Relaxed structures from a DFT study of CH3NH2 adsorbed on Ru(10-15)

They can include metastable forms and reference structures, such as a clean host or a free molecule. Learned potentials proposed many of the starting structures, and made any amorphous part.

A slab (CH5NRu80), relaxed in rev-vdW-DF2 with the first 40 atoms held:
87
Lattice="12.5651 0 0 -1.1695 10.7792 0 0 0 25" pbc="T T F"
Ru 6.883 0.747 6
Ru 6.591 3.442 6
Ru 6.299 6.136 6
Ru 6.006 8.831 6
Ru 0.308 0.034 6.134
Ru 0.016 2.728 6.134
Ru -0.276 5.423 6.134
Ru -0.569 8.118 6.134
Ru 4.544 1.856 6.803
Ru 4.252 4.551 6.803
Ru 3.96 7.246 6.803
Ru 3.667 9.941 6.803
Ru 10.535 1.143 6.937
Ru 10.242 3.838 6.937
Ru 9.95 6.533 6.937
Ru 9.657 9.227 6.937
Ru 2.498 0.271 7.607
Ru 2.205 2.966 7.607
Ru 1.913 5.661 7.607
Ru 1.621 8.355 7.607
Ru 8.196 2.252 7.741
Ru 7.903 4.947 7.741
Ru 7.611 7.642 7.741
Ru 7.318 10.337 7.741
Ru 0.159 1.381 8.411
Ru -0.134 4.075 8.411
Ru -0.426 6.77 8.411
Ru -0.718 9.465 8.411
Ru 6.149 0.667 8.544
Ru 5.857 3.362 8.544
Ru 5.564 6.057 8.544
Ru 5.272 8.752 8.544
Ru 10.385 2.49 9.214
Ru 10.092 5.185 9.214
Ru 9.8 7.88 9.214
Ru 9.508 10.574 9.214
Ru 3.81 1.777 9.348
Ru 3.518 4.471 9.348
Ru 3.225 7.166 9.348
Ru 2.933 9.861 9.348
Ru 8.349 0.906 10.008
Ru 8.056 3.602 10.008
Ru 7.761 6.292 10.008
Ru 7.468 8.994 10.008
Ru 1.767 0.188 10.114
Ru 1.478 2.886 10.111
Ru 1.182 5.582 10.114
Ru 0.891 8.276 10.113
Ru 6 2.014 10.796
Ru 5.71 4.711 10.795
Ru 5.416 7.405 10.796
Ru 5.125 10.099 10.794
Ru 11.969 1.304 10.933
Ru 11.675 3.986 10.932
Ru 11.388 6.701 10.942
Ru 11.098 9.372 10.94
Ru 3.927 0.428 11.646
Ru 3.637 3.12 11.648
Ru 3.342 5.816 11.645
Ru 3.049 8.51 11.65
Ru 9.627 2.408 11.745
Ru 9.339 5.103 11.739
Ru 9.044 7.798 11.717
Ru 8.752 10.493 11.735
Ru 1.585 1.532 12.32
Ru 1.29 4.23 12.321
Ru 0.991 6.923 12.33
Ru 0.695 9.614 12.331
Ru 7.552 0.82 12.47
Ru 7.259 3.515 12.47
Ru 6.967 6.214 12.472
Ru 6.674 8.902 12.472
Ru 11.893 2.656 13.084
Ru 11.609 5.326 13.074
Ru 11.309 8.047 13.128
Ru 11.012 10.761 13.077
Ru 5.324 1.941 13.232
Ru 5.032 4.635 13.23
Ru 4.742 7.331 13.231
Ru 4.447 10.027 13.229
H 9.347 7.41 14.705
N 10.217 7.878 15.002
H 9.289 9.768 15.09
H 10.716 7.218 15.609
C 9.895 9.121 15.744
H 10.826 9.64 16.007
H 9.324 8.907 16.662

A slab (CH5NRu80), relaxed in rev-vdW-DF2 with the first 40 atoms held:
87
Lattice="12.5651 0 0 -1.1695 10.7792 0 0 0 25" pbc="T T F"
Ru 6.883 0.747 6
Ru 6.591 3.442 6
Ru 6.299 6.136 6
Ru 6.006 8.831 6
Ru 0.308 0.034 6.134
Ru 0.016 2.728 6.134
Ru -0.276 5.423 6.134
Ru -0.569 8.118 6.134
Ru 4.544 1.856 6.803
Ru 4.252 4.551 6.803
Ru 3.96 7.246 6.803
Ru 3.667 9.941 6.803
Ru 10.535 1.143 6.937
Ru 10.242 3.838 6.937
Ru 9.95 6.533 6.937
Ru 9.657 9.227 6.937
Ru 2.498 0.271 7.607
Ru 2.205 2.966 7.607
Ru 1.913 5.661 7.607
Ru 1.621 8.355 7.607
Ru 8.196 2.252 7.741
Ru 7.903 4.947 7.741
Ru 7.611 7.642 7.741
Ru 7.318 10.337 7.741
Ru 0.159 1.381 8.411
Ru -0.134 4.075 8.411
Ru -0.426 6.77 8.411
Ru -0.718 9.465 8.411
Ru 6.149 0.667 8.544
Ru 5.857 3.362 8.544
Ru 5.564 6.057 8.544
Ru 5.272 8.752 8.544
Ru 10.385 2.49 9.214
Ru 10.092 5.185 9.214
Ru 9.8 7.88 9.214
Ru 9.508 10.574 9.214
Ru 3.81 1.777 9.348
Ru 3.518 4.471 9.348
Ru 3.225 7.166 9.348
Ru 2.933 9.861 9.348
Ru 8.345 0.909 10.008
Ru 8.056 3.601 10.008
Ru 7.763 6.296 10.008
Ru 7.469 8.986 10.008
Ru 1.768 0.191 10.113
Ru 1.475 2.883 10.114
Ru 1.185 5.581 10.111
Ru 0.89 8.277 10.114
Ru 6.002 2.015 10.794
Ru 5.708 4.709 10.796
Ru 5.418 7.406 10.795
Ru 5.124 10.1 10.796
Ru 11.975 1.288 10.94
Ru 11.677 3.999 10.934
Ru 11.383 6.681 10.932
Ru 11.095 9.396 10.943
Ru 3.927 0.425 11.65
Ru 3.635 3.123 11.646
Ru 3.345 5.815 11.648
Ru 3.05 8.511 11.645
Ru 9.629 2.409 11.735
Ru 9.335 5.103 11.745
Ru 9.046 7.798 11.739
Ru 8.751 10.493 11.717
Ru 1.573 1.53 12.33
Ru 1.293 4.227 12.32
Ru 0.998 6.925 12.321
Ru 0.698 9.618 12.33
Ru 7.551 0.818 12.472
Ru 7.26 3.515 12.47
Ru 6.967 6.21 12.47
Ru 6.675 8.909 12.472
Ru 11.889 2.677 13.077
Ru 11.601 5.351 13.085
Ru 11.316 8.021 13.075
Ru 11.018 10.742 13.128
Ru 5.324 1.943 13.229
Ru 5.032 4.636 13.232
Ru 4.74 7.33 13.23
Ru 4.45 10.026 13.231
H 9.009 10.235 14.689
N 9.921 10.602 15.001
H 10.365 1.796 15.166
H 10.351 9.871 15.578
C 10.896 1.062 15.793
H 11.874 1.469 16.079
H 10.297 0.873 16.698

A slab (CH5NRu80), relaxed in rev-vdW-DF2 with the first 40 atoms held:
87
Lattice="12.5651 0 0 -1.1695 10.7792 0 0 0 25" pbc="T T F"
Ru 6.883 0.747 6
Ru 6.591 3.442 6
Ru 6.299 6.136 6
Ru 6.006 8.831 6
Ru 0.308 0.034 6.134
Ru 0.016 2.728 6.134
Ru -0.276 5.423 6.134
Ru -0.569 8.118 6.134
Ru 4.544 1.856 6.803
Ru 4.252 4.551 6.803
Ru 3.96 7.246 6.803
Ru 3.667 9.941 6.803
Ru 10.535 1.143 6.937
Ru 10.242 3.838 6.937
Ru 9.95 6.533 6.937
Ru 9.657 9.227 6.937
Ru 2.498 0.271 7.607
Ru 2.205 2.966 7.607
Ru 1.913 5.661 7.607
Ru 1.621 8.355 7.607
Ru 8.196 2.252 7.741
Ru 7.903 4.947 7.741
Ru 7.611 7.642 7.741
Ru 7.318 10.337 7.741
Ru 0.159 1.381 8.411
Ru -0.134 4.075 8.411
Ru -0.426 6.77 8.411
Ru -0.718 9.465 8.411
Ru 6.149 0.667 8.544
Ru 5.857 3.362 8.544
Ru 5.564 6.057 8.544
Ru 5.272 8.752 8.544
Ru 10.385 2.49 9.214
Ru 10.092 5.185 9.214
Ru 9.8 7.88 9.214
Ru 9.508 10.574 9.214
Ru 3.81 1.777 9.348
Ru 3.518 4.471 9.348
Ru 3.225 7.166 9.348
Ru 2.933 9.861 9.348
Ru 8.348 0.907 10.008
Ru 8.054 3.597 10.008
Ru 7.761 6.299 10.008
Ru 7.472 8.99 10.008
Ru 1.77 0.192 10.111
Ru 1.474 2.888 10.115
Ru 1.183 5.581 10.113
Ru 0.89 8.273 10.114
Ru 6.002 2.016 10.796
Ru 5.708 4.711 10.796
Ru 5.417 7.404 10.794
Ru 5.123 10.099 10.796
Ru 11.968 1.291 10.931
Ru 11.681 4.005 10.94
Ru 11.392 6.678 10.939
Ru 11.089 9.39 10.931
Ru 3.93 0.425 11.647
Ru 3.635 3.121 11.646
Ru 3.05 8.513 11.646
Ru 9.631 2.408 11.74
Ru 9.337 5.103 11.719
Ru 3.342 5.814 11.65
Ru 9.046 7.799 11.74
Ru 8.75 10.492 11.746
Ru 1.583 1.536 12.321
Ru 1.281 4.23 12.332
Ru 0.989 6.92 12.332
Ru 0.708 9.617 12.32
Ru 7.552 0.821 12.47
Ru 7.259 3.518 12.471
Ru 6.967 6.208 12.472
Ru 6.675 8.905 12.47
Ru 11.899 2.633 13.074
Ru 11.596 5.349 13.124
Ru 11.31 8.066 13.074
Ru 11.016 10.738 13.084
Ru 5.324 1.941 13.23
Ru 5.035 4.636 13.231
Ru 4.739 7.332 13.229
Ru 4.447 10.025 13.232
H 9.766 5.959 14.915
H 9.997 4.338 14.962
N 10.496 5.237 14.987
C 11.276 5.384 16.238
H 11.765 6.366 16.241
H 12.052 4.611 16.269
H 10.629 5.292 17.125

A slab (CH5NRu80), relaxed in rev-vdW-DF2 with the first 40 atoms held:
87
Lattice="12.5651 0 0 -1.1695 10.7792 0 0 0 25" pbc="T T F"
Ru 6.883 0.747 6
Ru 6.591 3.442 6
Ru 6.299 6.136 6
Ru 6.006 8.831 6
Ru 0.308 0.034 6.134
Ru 0.016 2.728 6.134
Ru -0.276 5.423 6.134
Ru -0.569 8.118 6.134
Ru 4.544 1.856 6.803
Ru 4.252 4.551 6.803
Ru 3.96 7.246 6.803
Ru 3.667 9.941 6.803
Ru 10.535 1.143 6.937
Ru 10.242 3.838 6.937
Ru 9.95 6.533 6.937
Ru 9.657 9.227 6.937
Ru 2.498 0.271 7.607
Ru 2.205 2.966 7.607
Ru 1.913 5.661 7.607
Ru 1.621 8.355 7.607
Ru 8.196 2.252 7.741
Ru 7.903 4.947 7.741
Ru 7.611 7.642 7.741
Ru 7.318 10.337 7.741
Ru 0.159 1.381 8.411
Ru -0.134 4.075 8.411
Ru -0.426 6.77 8.411
Ru -0.718 9.465 8.411
Ru 6.149 0.667 8.544
Ru 5.857 3.362 8.544
Ru 5.564 6.057 8.544
Ru 5.272 8.752 8.544
Ru 10.385 2.49 9.214
Ru 10.092 5.185 9.214
Ru 9.8 7.88 9.214
Ru 9.508 10.574 9.214
Ru 3.81 1.777 9.348
Ru 3.518 4.471 9.348
Ru 3.225 7.166 9.348
Ru 2.933 9.861 9.348
Ru 8.349 0.905 10.008
Ru 8.056 3.602 10.008
Ru 7.761 6.291 10.008
Ru 7.468 8.994 10.008
Ru 1.767 0.189 10.114
Ru 1.478 2.887 10.111
Ru 1.182 5.582 10.115
Ru 0.891 8.276 10.113
Ru 6 2.015 10.796
Ru 5.71 4.711 10.796
Ru 5.416 7.405 10.796
Ru 5.125 10.099 10.794
Ru 11.967 1.306 10.932
Ru 11.676 3.986 10.932
Ru 11.387 6.701 10.941
Ru 11.099 9.372 10.94
Ru 3.927 0.428 11.646
Ru 3.637 3.12 11.647
Ru 3.342 5.816 11.645
Ru 3.05 8.509 11.65
Ru 9.627 2.408 11.746
Ru 9.339 5.103 11.739
Ru 9.044 7.797 11.717
Ru 8.753 10.493 11.739
Ru 1.585 1.533 12.32
Ru 1.291 4.23 12.321
Ru 0.986 6.926 12.332
Ru 0.699 9.616 12.33
Ru 7.552 0.82 12.47
Ru 7.26 3.515 12.47
Ru 6.966 6.213 12.471
Ru 6.675 8.903 12.473
Ru 11.893 2.653 13.084
Ru 11.607 5.328 13.075
Ru 11.305 8.044 13.126
Ru 11.017 10.762 13.073
Ru 5.324 1.941 13.232
Ru 5.032 4.635 13.23
Ru 4.742 7.331 13.231
Ru 4.447 10.027 13.229
H 9.256 8.316 14.721
N 10.187 7.96 14.986
H 10.05 6.969 15.218
H 10.79 9.771 15.885
C 10.732 8.705 16.146
H -0.821 8.345 16.363
H 10.094 8.584 17.035

A slab (CH5NRu80), relaxed in rev-vdW-DF2 with the first 40 atoms held:
87
Lattice="12.5651 0 0 -1.1695 10.7792 0 0 0 25" pbc="T T F"
Ru 6.883 0.747 6
Ru 6.591 3.442 6
Ru 6.299 6.136 6
Ru 6.006 8.831 6
Ru 0.308 0.034 6.134
Ru 0.016 2.728 6.134
Ru -0.276 5.423 6.134
Ru -0.569 8.118 6.134
Ru 4.544 1.856 6.803
Ru 4.252 4.551 6.803
Ru 3.96 7.246 6.803
Ru 3.667 9.941 6.803
Ru 10.535 1.143 6.937
Ru 10.242 3.838 6.937
Ru 9.95 6.533 6.937
Ru 9.657 9.227 6.937
Ru 2.498 0.271 7.607
Ru 2.205 2.966 7.607
Ru 1.913 5.661 7.607
Ru 1.621 8.355 7.607
Ru 8.196 2.252 7.741
Ru 7.903 4.947 7.741
Ru 7.611 7.642 7.741
Ru 7.318 10.337 7.741
Ru 0.159 1.381 8.411
Ru -0.134 4.075 8.411
Ru -0.426 6.77 8.411
Ru -0.718 9.465 8.411
Ru 6.149 0.667 8.544
Ru 5.857 3.362 8.544
Ru 5.564 6.057 8.544
Ru 5.272 8.752 8.544
Ru 10.385 2.49 9.214
Ru 10.092 5.185 9.214
Ru 9.8 7.88 9.214
Ru 9.508 10.574 9.214
Ru 3.81 1.777 9.348
Ru 3.518 4.471 9.348
Ru 3.225 7.166 9.348
Ru 2.933 9.861 9.348
Ru 8.349 0.905 10.008
Ru 8.056 3.601 10.007
Ru 7.761 6.292 10.008
Ru 7.468 8.994 10.008
Ru 1.767 0.189 10.114
Ru 1.478 2.887 10.111
Ru 1.182 5.583 10.115
Ru 0.891 8.276 10.113
Ru 6.001 2.014 10.796
Ru 5.71 4.711 10.795
Ru 5.416 7.405 10.796
Ru 5.125 10.099 10.794
Ru 11.966 1.306 10.932
Ru 11.678 3.988 10.934
Ru 11.387 6.701 10.941
Ru 11.098 9.372 10.942
Ru 3.927 0.428 11.646
Ru 3.637 3.12 11.648
Ru 3.342 5.815 11.646
Ru 3.049 8.509 11.649
Ru 9.627 2.408 11.745
Ru 9.337 5.102 11.736
Ru 9.044 7.797 11.717
Ru 8.754 10.493 11.739
Ru 1.584 1.533 12.32
Ru 1.292 4.231 12.321
Ru 0.989 6.925 12.33
Ru 0.696 9.617 12.331
Ru 7.552 0.821 12.47
Ru 7.26 3.516 12.47
Ru 6.967 6.213 12.472
Ru 6.675 8.902 12.473
Ru 11.894 2.651 13.085
Ru 11.601 5.326 13.077
Ru 11.31 8.041 13.128
Ru 11.018 10.762 13.075
Ru 5.324 1.941 13.232
Ru 5.033 4.635 13.231
Ru 4.742 7.331 13.231
Ru 4.446 10.027 13.229
H 9.227 8.079 14.672
N 10.197 7.938 14.994
H 9.951 5.853 15.176
H 10.438 8.755 15.565
C 10.292 6.696 15.798
H 11.336 6.531 16.092
H 9.659 6.748 16.698
